Relaxed surfaces of ZnSbInPo (R3m)

Miller indices refer to the conventional cell with roughly a = 4.5 Å, c = 22.5 Å. A slab's termination, or an adsorbate's site, needn't be the most stable one. Unless it was free, the lattice is the bulk crystal's, which may come from another functional.

A (0001) slab (2 In, 2 Po, 2 Sb and 2 Zn atoms), relaxed in r2SCAN+rVV10 with the first 4 atoms held:
8
Lattice="4.492 0 0 -2.246 3.8902 0 0 0 26.3023" pbc="T T F"
In 2.246 1.297 10.218
Po 0 2.593 11.638
Zn 0 2.593 14.664
Sb 0 0 14.949
Zn 0 0 7.413
Sb 2.246 1.297 7.427
In 0 0 17.727
Po 2.246 1.297 19.127
